Relaxed structures from a DFT study of SiBrCH3 adsorbed on Si-terminated C54-TiSi2(111)

They can include metastable forms and reference structures, such as a clean host or a free molecule. Learned potentials proposed many of the starting structures, and made any amorphous part.

A slab (BrCH3Si49Ti24), relaxed in rev-vdW-DF2 with the first 30 atoms held:
78
Lattice="11.8869 0 0 -3.2621 11.4608 0 0 0 22.5" pbc="T T F"
Si 0.07 2.651 6
Si 6.014 2.651 6
Si 2.945 6.471 6
Si 8.889 6.471 6
Si -0.123 10.292 6
Si 5.82 10.292 6
Si 3.042 1.896 6.934
Si 8.986 1.896 6.934
Si -0.026 5.716 6.934
Si 5.917 5.716 6.934
Si 2.849 9.536 6.934
Si 8.792 9.536 6.934
Ti 5.072 0.384 7.256
Ti 11.016 0.384 7.256
Ti 2.004 4.204 7.256
Ti 7.947 4.204 7.256
Ti -1.065 8.024 7.256
Ti 4.879 8.024 7.256
Ti -0.968 3.448 8.19
Ti 4.975 3.448 8.19
Ti 1.907 7.269 8.19
Ti 7.85 7.269 8.19
Ti -1.162 11.089 8.19
Ti 4.782 11.089 8.19
Si 1.062 1.936 8.512
Si 7.005 1.936 8.512
Si 3.937 5.757 8.512
Si 9.88 5.757 8.512
Si 0.868 9.577 8.512
Si 6.812 9.577 8.512
Si 9.924 1.233 9.44
Si 3.995 1.216 9.455
Si 0.926 5.028 9.457
Si 6.867 5.032 9.456
Si -2.134 8.849 9.46
Si 3.79 8.843 9.457
Si 2.92 3.459 9.729
Si 8.86 3.467 9.731
Si -0.143 7.273 9.737
Si 5.787 7.271 9.73
Si 2.732 11.101 9.733
Si 8.646 11.084 9.714
Si -0.058 2.692 10.53
Si 5.89 2.702 10.541
Si 2.816 6.518 10.545
Si 8.77 6.516 10.543
Si 5.699 10.343 10.533
Si -0.209 10.357 10.524
Ti 1.994 1.182 11.128
Ti 7.938 1.184 11.147
Ti -1.078 4.999 11.131
Ti 4.867 5.008 11.124
Ti 1.795 8.824 11.145
Ti 7.733 8.817 11.104
Ti 4.92 0.466 11.885
Ti 10.879 0.451 11.909
Ti 1.861 4.27 11.894
Ti 7.799 4.269 11.897
Ti -1.198 8.085 11.899
Ti 4.733 8.093 11.904
Si 3.802 2.759 12.273
Si 9.753 2.75 12.26
Si 0.744 6.564 12.267
Si 6.689 6.573 12.25
Si -2.335 10.372 12.254
Si 3.601 10.409 12.263
Si 0.186 2.637 12.895
Si 6.138 2.618 12.901
Si 3.082 6.431 12.908
Si 9.03 6.431 12.899
Si -0.007 10.267 12.891
Si 5.906 10.262 12.88
Si 8.047 10.983 14.224
H 7.79 8.527 14.692
C 8.048 9.417 15.281
H 9.048 9.28 15.72
Br -0.033 1.076 15.84
H 7.325 9.534 16.102

A slab (BrCH3Si49Ti24), relaxed in rev-vdW-DF2 with the first 30 atoms held:
78
Lattice="11.8869 0 0 -3.2621 11.4608 0 0 0 22.5" pbc="T T F"
Si 0.07 2.651 6
Si 6.014 2.651 6
Si 2.945 6.471 6
Si 8.889 6.471 6
Si -0.123 10.292 6
Si 5.82 10.292 6
Si 3.042 1.896 6.934
Si 8.986 1.896 6.934
Si -0.026 5.716 6.934
Si 5.917 5.716 6.934
Si 2.849 9.536 6.934
Si 8.792 9.536 6.934
Ti 5.072 0.384 7.256
Ti 11.016 0.384 7.256
Ti 2.004 4.204 7.256
Ti 7.947 4.204 7.256
Ti -1.065 8.024 7.256
Ti 4.879 8.024 7.256
Ti -0.968 3.448 8.19
Ti 4.975 3.448 8.19
Ti 1.907 7.269 8.19
Ti 7.85 7.269 8.19
Ti -1.162 11.089 8.19
Ti 4.782 11.089 8.19
Si 1.062 1.936 8.512
Si 7.005 1.936 8.512
Si 3.937 5.757 8.512
Si 9.88 5.757 8.512
Si 0.868 9.577 8.512
Si 6.812 9.577 8.512
Si -2.157 8.873 9.44
Si 3.995 1.207 9.457
Si 9.936 1.211 9.456
Si 0.935 5.028 9.46
Si 6.859 5.023 9.456
Si 3.801 8.857 9.455
Si 2.926 3.453 9.737
Si 8.856 3.45 9.73
Si -0.172 7.264 9.714
Si 5.801 7.28 9.733
Si 2.726 11.1 9.729
Si 8.666 11.108 9.731
Si -0.048 2.695 10.543
Si 5.885 2.697 10.545
Si 2.86 6.537 10.524
Si 8.768 6.523 10.534
Si -0.252 10.332 10.53
Si 5.697 10.343 10.541
Ti 1.991 1.178 11.131
Ti 7.935 1.188 11.124
Ti -1.086 4.996 11.104
Ti 4.864 5.004 11.145
Ti 1.8 8.822 11.127
Ti 7.744 8.825 11.147
Ti 4.93 0.449 11.894
Ti 10.867 0.448 11.898
Ti 1.87 4.265 11.899
Ti 7.802 4.272 11.904
Ti -1.201 8.091 11.909
Ti 4.726 8.106 11.885
Si 3.812 2.743 12.266
Si 9.758 2.753 12.251
Si 0.734 6.551 12.253
Si 6.671 6.589 12.263
Si -2.327 10.39 12.259
Si 3.609 10.399 12.272
Si 0.212 2.61 12.899
Si 6.15 2.611 12.908
Si 3.061 6.447 12.891
Si 8.975 6.439 12.881
Si -0.007 10.278 12.895
Si 5.944 10.258 12.901
Si -0.773 7.165 14.225
H -1.012 4.706 14.694
C -0.762 5.6 15.281
H 0.239 5.472 15.721
Br -0.243 8.724 15.84
H -1.485 5.713 16.103

A slab (BrCH3Si49Ti24), relaxed in rev-vdW-DF2 with the first 30 atoms held:
78
Lattice="11.8869 0 0 -3.2621 11.4608 0 0 0 22.5" pbc="T T F"
Si 0.07 2.651 6
Si 6.014 2.651 6
Si 2.945 6.471 6
Si 8.889 6.471 6
Si -0.123 10.292 6
Si 5.82 10.292 6
Si 3.042 1.896 6.934
Si 8.986 1.896 6.934
Si -0.026 5.716 6.934
Si 5.917 5.716 6.934
Si 2.849 9.536 6.934
Si 8.792 9.536 6.934
Ti 5.072 0.384 7.256
Ti 11.016 0.384 7.256
Ti 2.004 4.204 7.256
Ti 7.947 4.204 7.256
Ti -1.065 8.024 7.256
Ti 4.879 8.024 7.256
Ti -0.968 3.448 8.19
Ti 4.975 3.448 8.19
Ti 1.907 7.269 8.19
Ti 7.85 7.269 8.19
Ti -1.162 11.089 8.19
Ti 4.782 11.089 8.19
Si 1.062 1.936 8.512
Si 7.005 1.936 8.512
Si 3.937 5.757 8.512
Si 9.88 5.757 8.512
Si 0.868 9.577 8.512
Si 6.812 9.577 8.512
Si 3.785 8.87 9.441
Si 3.99 1.213 9.454
Si 9.94 1.21 9.458
Si 0.923 5.026 9.456
Si 6.875 5.024 9.455
Si -2.139 8.857 9.455
Si 2.912 3.45 9.728
Si 8.87 3.453 9.733
Si -0.143 7.279 9.733
Si 5.779 7.268 9.731
Si 2.722 11.107 9.733
Si 8.671 11.096 9.734
Si -0.054 2.697 10.544
Si 5.893 2.689 10.543
Si 2.824 6.539 10.529
Si 8.8 6.536 10.526
Si -0.248 10.341 10.54
Si 5.7 10.332 10.533
Ti 1.992 1.185 11.125
Ti 7.936 1.183 11.138
Ti -1.075 5.005 11.139
Ti 4.859 4.994 11.097
Ti 1.793 8.829 11.134
Ti 7.752 8.822 11.125
Ti 10.874 0.45 11.895
Ti 4.908 0.46 11.895
Ti 1.855 4.274 11.898
Ti 7.816 4.254 11.894
Ti -1.209 8.1 11.889
Ti 4.732 8.1 11.953
Si 6.689 6.525 12.241
Si 3.584 10.41 12.244
Si 9.763 2.746 12.262
Si 3.805 2.762 12.253
Si 0.752 6.585 12.263
Si -2.34 10.393 12.281
Si 0.208 2.611 12.906
Si 6.128 2.649 12.907
Si 3.082 6.413 12.886
Si 9.025 6.43 12.889
Si -0.002 10.26 12.9
Si 5.915 10.292 12.887
Si 5.596 7.524 14.245
H 7.515 8.968 14.982
Br 4.805 5.769 15.539
C 6.827 8.265 15.476
H 7.406 7.463 15.956
H 6.277 8.806 16.262

A slab (BrCH3Si49Ti24), relaxed in rev-vdW-DF2 with the first 30 atoms held:
78
Lattice="11.8869 0 0 -3.2621 11.4608 0 0 0 22.5" pbc="T T F"
Si 0.07 2.651 6
Si 6.014 2.651 6
Si 2.945 6.471 6
Si 8.889 6.471 6
Si -0.123 10.292 6
Si 5.82 10.292 6
Si 3.042 1.896 6.934
Si 8.986 1.896 6.934
Si -0.026 5.716 6.934
Si 5.917 5.716 6.934
Si 2.849 9.536 6.934
Si 8.792 9.536 6.934
Ti 5.072 0.384 7.256
Ti 11.016 0.384 7.256
Ti 2.004 4.204 7.256
Ti 7.947 4.204 7.256
Ti -1.065 8.024 7.256
Ti 4.879 8.024 7.256
Ti -0.968 3.448 8.19
Ti 4.975 3.448 8.19
Ti 1.907 7.269 8.19
Ti 7.85 7.269 8.19
Ti -1.162 11.089 8.19
Ti 4.782 11.089 8.19
Si 1.062 1.936 8.512
Si 7.005 1.936 8.512
Si 3.937 5.757 8.512
Si 9.88 5.757 8.512
Si 0.868 9.577 8.512
Si 6.812 9.577 8.512
Si 0.912 5.053 9.44
Si 4.003 1.208 9.46
Si 9.927 1.203 9.457
Si 6.87 5.037 9.455
Si 3.801 8.848 9.457
Si -2.145 8.852 9.456
Si 2.897 3.443 9.714
Si 8.869 3.46 9.733
Si -0.152 7.287 9.731
Si 5.794 7.279 9.729
Si 2.732 11.093 9.737
Si 8.662 11.091 9.73
Si -0.051 2.702 10.533
Si 5.928 2.716 10.524
Si 2.816 6.512 10.53
Si 8.765 6.522 10.542
Si -0.242 10.336 10.543
Si 5.691 10.338 10.545
Ti 1.983 1.176 11.104
Ti 7.932 1.183 11.145
Ti -1.074 5.004 11.147
Ti 4.869 5.002 11.127
Ti 1.797 8.819 11.131
Ti 7.742 8.828 11.124
Ti 4.939 0.444 11.899
Ti 10.87 0.452 11.904
Ti 1.867 4.271 11.909
Ti 7.795 4.285 11.885
Ti -1.213 8.089 11.897
Ti 4.736 8.09 11.894
Si 3.802 2.732 12.253
Si 9.739 2.769 12.263
Si 0.741 6.571 12.26
Si 6.677 6.579 12.272
Si -2.323 10.393 12.251
Si 3.619 10.384 12.267
Si 0.158 2.62 12.88
Si 6.13 2.627 12.891
Si 9.013 6.438 12.901
Si 3.062 6.457 12.896
Si 0.017 10.252 12.899
Si 5.957 10.251 12.908
Si 2.303 3.354 14.225
H 2.05 0.898 14.701
C 2.305 1.792 15.285
H 3.305 1.659 15.727
Br 2.854 4.914 15.832
H 1.581 1.912 16.106

A slab (BrCH3Si49Ti24), relaxed in rev-vdW-DF2 with the first 30 atoms held:
78
Lattice="11.8869 0 0 -3.2621 11.4608 0 0 0 22.5" pbc="T T F"
Si 0.07 2.651 6
Si 6.014 2.651 6
Si 2.945 6.471 6
Si 8.889 6.471 6
Si -0.123 10.292 6
Si 5.82 10.292 6
Si 3.042 1.896 6.934
Si 8.986 1.896 6.934
Si -0.026 5.716 6.934
Si 5.917 5.716 6.934
Si 2.849 9.536 6.934
Si 8.792 9.536 6.934
Ti 5.072 0.384 7.256
Ti 11.016 0.384 7.256
Ti 2.004 4.204 7.256
Ti 7.947 4.204 7.256
Ti -1.065 8.024 7.256
Ti 4.879 8.024 7.256
Ti -0.968 3.448 8.19
Ti 4.975 3.448 8.19
Ti 1.907 7.269 8.19
Ti 7.85 7.269 8.19
Ti -1.162 11.089 8.19
Ti 4.782 11.089 8.19
Si 1.062 1.936 8.512
Si 7.005 1.936 8.512
Si 3.937 5.757 8.512
Si 9.88 5.757 8.512
Si 0.868 9.577 8.512
Si 6.812 9.577 8.512
Si -2.157 8.873 9.44
Si 3.995 1.208 9.457
Si 9.936 1.211 9.456
Si 0.935 5.029 9.46
Si 6.859 5.023 9.456
Si 3.801 8.857 9.455
Si 2.926 3.453 9.737
Si 8.856 3.45 9.73
Si -0.172 7.264 9.714
Si 5.801 7.281 9.733
Si 2.726 11.1 9.729
Si 8.666 11.108 9.732
Si -0.048 2.696 10.543
Si 5.885 2.698 10.545
Si 2.86 6.537 10.524
Si 8.768 6.523 10.533
Si -0.252 10.333 10.53
Si 5.697 10.343 10.542
Ti 1.991 1.179 11.131
Ti 7.936 1.188 11.124
Ti -1.085 4.996 11.103
Ti 4.864 5.004 11.145
Ti 1.801 8.823 11.128
Ti 7.745 8.825 11.148
Ti 10.867 0.449 11.898
Ti 4.93 0.45 11.894
Ti 1.871 4.265 11.899
Ti 7.802 4.273 11.904
Ti -1.201 8.092 11.91
Ti 4.727 8.106 11.886
Si 3.813 2.744 12.267
Si 9.758 2.753 12.251
Si 0.734 6.552 12.254
Si 6.67 6.589 12.264
Si -2.327 10.391 12.259
Si 3.609 10.4 12.273
Si 0.212 2.612 12.899
Si 6.151 2.611 12.908
Si 3.062 6.447 12.89
Si 8.976 6.441 12.88
Si -0.007 10.278 12.895
Si 5.945 10.259 12.901
Si -0.771 7.165 14.226
H -1.018 4.709 14.691
C -0.763 5.6 15.281
H 0.238 5.465 15.72
Br -0.236 8.727 15.838
H -1.487 5.714 16.102
